Relaxed structures: Fm-3m ScS(100) on Pm-3m TmIn3(110)

9 cells of ScS(100) on 4 of TmIn3(110), with [01-2] along [1-12]; the film is strained by +1.0% and −4.7% in the plane and +0.7% along its normal. The learned potential PET-MAD placed the film on the substrate, for up to three pairs of terminations. DFT then relaxed up to 6 Å on each side of the interface, with the rest of the substrate held and the rest of the film rigid, and the same atoms of each slab alone.

The interface (48 In, 45 S, 45 Sc and 16 Tm atoms), relaxed in r2SCAN+rVV10:
154
Lattice="9.1086 6.4407 0 -9.1086 6.4407 0 0 0 38.4" pbc="T T F"
In -6.835 4.897 6.875
In -2.281 4.897 6.875
In 2.273 4.897 6.875
In 6.827 4.897 6.875
In -6.833 7.983 6.869
In -2.279 7.983 6.869
In 2.275 7.983 6.869
In 6.83 7.983 6.869
In -4.559 6.441 8.272
In -0.005 6.441 8.272
In 4.549 6.441 8.272
In 9.103 6.441 8.272
Tm -0.001 3.218 8.561
Tm 4.553 3.218 8.561
Tm -0.001 9.659 8.561
Tm 4.553 9.659 8.561
In -6.831 4.873 10.098
In -2.277 4.873 10.098
In 2.277 4.873 10.098
In 6.831 4.873 10.098
In -6.834 8.012 10.098
In -2.28 8.012 10.098
In 2.275 8.012 10.098
In 6.829 8.012 10.098
Tm 0 0 11.768
In -4.554 3.22 11.768
In 0 3.22 11.768
In 4.554 3.22 11.768
Tm -4.554 6.441 11.768
Tm 0 6.441 11.768
Tm 4.554 6.441 11.768
In 0 9.661 11.768
In -2.276 4.85 13.424
In -6.84 4.851 13.415
In 2.291 4.851 13.424
In 6.833 4.858 13.426
In -6.845 8.033 13.424
In -2.279 8.033 13.424
In 2.286 8.032 13.415
In 6.831 8.025 13.426
Tm -4.549 3.226 14.924
Tm -0.003 3.23 14.929
Tm -4.551 9.655 14.93
Tm -0.005 9.657 14.924
In -0.005 0.012 14.999
In 0.013 6.432 14.975
In 4.561 6.431 14.998
In -4.568 6.453 14.975
In -2.242 1.633 16.733
In 2.238 1.641 16.701
In 2.318 4.806 16.701
In 6.8 4.812 16.731
In -2.256 4.85 16.718
In -2.301 8.036 16.719
In 2.32 8.064 16.712
In 2.232 11.262 16.713
In -4.541 3.268 18.044
In -0.013 9.617 18.046
In -0.019 3.26 18.174
Tm -4.621 6.406 18.163
Tm 0.064 6.479 18.162
Tm 4.572 6.495 18.229
In -4.535 9.63 18.179
Tm -0.015 12.836 18.234
S 1.278 1.718 20.846
S -4.795 6.107 20.816
S 0.225 6.761 20.817
S 5.276 7.431 20.785
S -0.74 11.877 20.784
S -1.821 3.957 20.933
S 3.256 4.704 20.852
S -2.75 8.909 20.934
S 2.269 9.652 20.921
Sc -1.316 1.511 21.012
Sc -4.323 3.543 20.973
Sc 0.741 4.214 21
Sc 5.85 4.914 21.01
Sc -5.314 8.653 21
Sc -0.249 9.324 20.974
Sc -7.289 5.675 21.081
Sc -2.285 6.433 21.095
Sc 2.719 7.188 21.082
Sc 5.286 7.498 23.436
Sc -0.749 11.809 23.435
Sc 1.247 1.774 23.468
Sc -1.785 3.928 23.518
Sc 3.289 4.65 23.471
Sc -4.811 6.076 23.461
Sc 0.24 6.79 23.462
Sc -2.787 8.939 23.518
Sc 2.268 9.653 23.524
S -1.283 1.42 23.556
S -4.312 3.566 23.561
S 0.749 4.284 23.563
S 5.82 5.005 23.555
S -7.339 5.719 23.583
S -2.286 6.433 23.592
S 2.768 7.147 23.584
S -5.322 8.582 23.562
S -0.259 9.3 23.561
Sc -1.275 1.425 26.159
S 1.256 1.783 26.159
Sc -4.311 3.572 26.159
S -1.781 3.93 26.159
Sc 0.749 4.288 26.159
S 3.28 4.645 26.159
Sc 5.81 5.003 26.159
Sc -7.347 5.719 26.159
S -4.817 6.077 26.159
Sc -2.287 6.434 26.159
S 0.243 6.792 26.159
Sc 2.774 7.15 26.159
S 5.304 7.508 26.159
Sc -5.323 8.581 26.159
S -2.793 8.939 26.159
Sc -0.263 9.297 26.159
S 2.267 9.655 26.159
S -0.769 11.802 26.159
S -1.275 1.419 28.707
S -4.312 3.566 28.707
S 0.749 4.281 28.707
S 5.809 4.997 28.707
S -7.348 5.713 28.707
S -2.287 6.428 28.707
S 2.773 7.144 28.707
S -5.324 8.575 28.707
S -0.263 9.291 28.707
Sc 1.255 1.777 28.81
Sc -1.781 3.924 28.81
Sc 3.28 4.639 28.81
Sc -4.817 6.07 28.81
Sc 0.244 6.786 28.81
Sc 5.304 7.502 28.81
Sc -2.793 8.933 28.81
Sc 2.268 9.649 28.81
Sc -0.769 11.796 28.81
Sc -1.277 1.421 31.173
Sc -4.313 3.567 31.173
Sc 0.747 4.283 31.173
Sc 5.807 4.999 31.173
Sc -7.349 5.714 31.173
Sc -2.289 6.43 31.173
Sc 2.771 7.146 31.173
Sc -5.325 8.577 31.173
Sc -0.265 9.293 31.173
S 1.254 1.778 31.511
S -1.782 3.925 31.511
S 3.278 4.641 31.511
S -4.819 6.072 31.511
S 0.242 6.788 31.511
S 5.302 7.503 31.511
S -2.794 8.934 31.511
S 2.266 9.65 31.511
S -0.77 11.797 31.511

The strained slab of Fm-3m ScS(100) alone (45 S and 45 Sc atoms), relaxed in r2SCAN+rVV10:
90
Lattice="9.1086 6.4407 0 -9.1086 6.4407 0 0 0 24" pbc="T T F"
S 1.256 1.786 6.591
S -1.78 3.933 6.591
S 3.28 4.649 6.591
S -4.817 6.08 6.591
S 0.244 6.795 6.591
S 5.304 7.511 6.591
S -2.793 8.942 6.591
S 2.268 9.658 6.591
S -0.768 11.805 6.591
Sc -1.274 1.428 6.971
Sc -4.311 3.575 6.971
Sc 0.75 4.291 6.971
Sc 5.81 5.006 6.971
Sc -7.347 5.722 6.971
Sc -2.287 6.438 6.971
Sc 2.774 7.153 6.971
Sc -5.323 8.585 6.971
Sc -0.262 9.3 6.971
Sc 1.256 1.786 9.288
Sc -1.78 3.933 9.288
Sc 3.28 4.648 9.288
Sc -4.816 6.08 9.288
Sc 0.244 6.795 9.288
Sc 5.304 7.511 9.288
Sc -2.792 8.942 9.288
Sc 2.268 9.658 9.288
Sc -0.768 11.805 9.288
S -1.274 1.428 9.449
S -4.31 3.575 9.449
S 0.75 4.291 9.449
S 5.811 5.006 9.449
S -7.346 5.722 9.449
S -2.286 6.438 9.449
S 2.774 7.153 9.449
S -5.322 8.585 9.449
S -0.262 9.3 9.449
Sc -1.273 1.431 12.004
S 1.257 1.789 12.004
Sc -4.31 3.578 12.004
S -1.78 3.936 12.004
Sc 0.751 4.294 12.004
S 3.281 4.651 12.004
Sc 5.811 5.009 12.004
Sc -7.346 5.725 12.004
S -4.816 6.083 12.004
Sc -2.286 6.441 12.004
S 0.245 6.798 12.004
Sc 2.775 7.156 12.004
S 5.305 7.514 12.004
Sc -5.322 8.587 12.004
S -2.792 8.945 12.004
Sc -0.261 9.303 12.004
S 2.269 9.661 12.004
S -0.767 11.808 12.004
S -1.274 1.425 14.552
S -4.31 3.572 14.552
S 0.75 4.287 14.552
S 5.81 5.003 14.552
S -7.347 5.719 14.552
S -2.286 6.434 14.552
S 2.774 7.15 14.552
S -5.322 8.581 14.552
S -0.262 9.297 14.552
Sc 1.257 1.783 14.655
Sc -1.779 3.929 14.655
Sc 3.281 4.645 14.655
Sc -4.816 6.076 14.655
Sc 0.245 6.792 14.655
Sc 5.305 7.508 14.655
Sc -2.792 8.939 14.655
Sc 2.269 9.655 14.655
Sc -0.767 11.802 14.655
Sc -1.276 1.427 17.018
Sc -4.312 3.574 17.018
Sc 0.748 4.289 17.018
Sc 5.809 5.005 17.018
Sc -7.348 5.72 17.018
Sc -2.288 6.436 17.018
Sc 2.772 7.152 17.018
Sc -5.324 8.583 17.018
Sc -0.264 9.299 17.018
S 1.255 1.784 17.357
S -1.781 3.931 17.357
S 3.279 4.647 17.357
S -4.817 6.078 17.357
S 0.243 6.794 17.357
S 5.303 7.509 17.357
S -2.793 8.941 17.357
S 2.267 9.656 17.357
S -0.769 11.803 17.357

The interface (48 In, 45 S, 45 Sc and 16 Tm atoms), relaxed in r2SCAN+rVV10:
154
Lattice="9.1086 6.4407 0 -9.1086 6.4407 0 0 0 38.4" pbc="T T F"
In -4.556 3.222 6.772
In -0.002 3.222 6.772
In 4.553 3.222 6.772
In -0.002 9.663 6.772
Tm -4.556 6.441 6.991
Tm -0.002 6.441 6.991
Tm 4.552 6.441 6.991
Tm 9.106 6.441 6.991
In -2.28 1.668 8.367
In 2.275 1.668 8.367
In -2.279 4.777 8.373
In 2.275 4.777 8.373
In -2.28 8.109 8.367
In 2.275 8.109 8.367
In -2.279 11.218 8.373
In 2.275 11.218 8.373
In -0.001 0 10.123
In -4.555 6.441 10.123
In -0.001 6.441 10.123
In 4.554 6.441 10.123
Tm -4.552 3.219 10.159
Tm 0.002 3.219 10.159
Tm -4.552 9.66 10.159
Tm 0.002 9.66 10.159
In -2.277 1.61 11.729
In 2.277 1.61 11.729
In -6.831 4.831 11.729
In -2.277 4.83 11.729
In 2.277 4.83 11.729
In 6.831 4.83 11.729
In -2.277 8.051 11.729
In 2.277 8.051 11.729
Tm -9.107 6.439 13.309
Tm 4.548 6.437 13.313
In -4.555 3.22 13.364
In 0 3.224 13.382
Tm -4.556 6.439 13.359
Tm -0.002 6.439 13.362
In -4.559 9.654 13.382
In -0.004 9.658 13.366
In 6.847 4.847 14.948
In 6.805 8.028 14.941
In -6.836 4.847 14.966
In -2.31 4.857 15.012
In 2.258 4.862 15.001
In -6.826 8.01 14.998
In -2.253 8.018 15.012
In 2.277 8.025 14.97
Tm -0.039 3.204 16.523
Tm 4.5 9.641 16.525
Tm -4.536 9.663 16.521
Tm 0.048 9.674 16.525
In 4.563 6.43 16.642
In 9.089 6.437 16.625
In -4.582 6.416 16.851
In 0.01 6.455 16.866
In 6.781 4.887 18.128
In 6.872 7.951 18.115
In 2.247 1.684 18.185
In 2.288 4.744 18.185
In -2.279 4.771 18.177
In 2.394 7.957 18.215
In -2.296 8.103 18.172
In 2.128 11.37 18.22
Sc -0.235 2.858 20.087
Sc 4.722 3.487 20.078
Sc 6.795 6.391 20.948
S 0.177 0.377 21.022
Sc 1.78 5.695 21.047
S 4.302 5.964 21.026
Sc -6.41 7.082 21.028
S 1.182 8.199 21.049
Sc 3.756 8.519 21.044
Sc 0.716 10.701 21.028
S -2.76 2.481 21.095
S 2.242 3.171 21.123
S -5.818 4.575 21.051
Sc -3.299 4.956 21.082
S -0.736 5.27 21.08
S -3.895 7.509 21.072
Sc -1.336 7.823 21.078
S -1.876 10.299 21.101
Sc 0.198 0.316 23.64
Sc -5.86 4.585 23.646
Sc 4.275 6.021 23.642
Sc 1.224 8.19 23.645
S 3.763 8.523 23.643
S 0.709 10.695 23.637
Sc -2.818 2.463 23.667
S -0.289 2.812 23.666
Sc 2.236 3.168 23.67
S 4.761 3.523 23.667
S -3.328 4.966 23.671
Sc -0.785 5.31 23.664
S 1.742 5.683 23.671
S 6.791 6.389 23.651
S -6.378 7.094 23.666
Sc -3.852 7.465 23.66
S -1.309 7.811 23.67
Sc -1.82 10.314 23.667
S 0.212 0.306 26.285
S -2.824 2.453 26.285
Sc -0.294 2.811 26.285
S 2.236 3.168 26.285
Sc 4.766 3.526 26.285
S -5.861 4.6 26.285
Sc -3.33 4.957 26.285
S -0.8 5.315 26.285
Sc 1.73 5.673 26.285
S 4.26 6.031 26.285
Sc 6.79 6.389 26.285
Sc -6.367 7.104 26.285
S -3.837 7.462 26.285
Sc -1.306 7.82 26.285
S 1.224 8.178 26.285
Sc 3.754 8.536 26.285
S -1.813 10.325 26.285
Sc 0.718 10.682 26.285
S -0.295 2.804 28.834
S 4.765 3.52 28.834
S -3.331 4.951 28.834
S 1.729 5.667 28.834
S 6.789 6.383 28.834
S -6.367 7.098 28.834
S -1.307 7.814 28.834
S 3.753 8.529 28.834
S 0.717 10.676 28.834
Sc 0.212 0.3 28.936
Sc -2.825 2.446 28.936
Sc 2.236 3.162 28.936
Sc -5.861 4.593 28.936
Sc -0.8 5.309 28.936
Sc 4.26 6.025 28.936
Sc -3.837 7.456 28.936
Sc 1.224 8.172 28.936
Sc -1.812 10.319 28.936
Sc -0.297 2.806 31.3
Sc 4.764 3.522 31.3
Sc -3.333 4.953 31.3
Sc 1.727 5.669 31.3
Sc 6.788 6.384 31.3
Sc -6.369 7.1 31.3
Sc -1.309 7.815 31.3
Sc 3.751 8.531 31.3
Sc 0.715 10.678 31.3
S 0.21 0.301 31.638
S -2.826 2.448 31.638
S 2.234 3.164 31.638
S -5.862 4.595 31.638
S -0.802 5.311 31.638
S 4.258 6.026 31.638
S -3.838 7.457 31.638
S 1.222 8.173 31.638
S -1.814 10.32 31.638
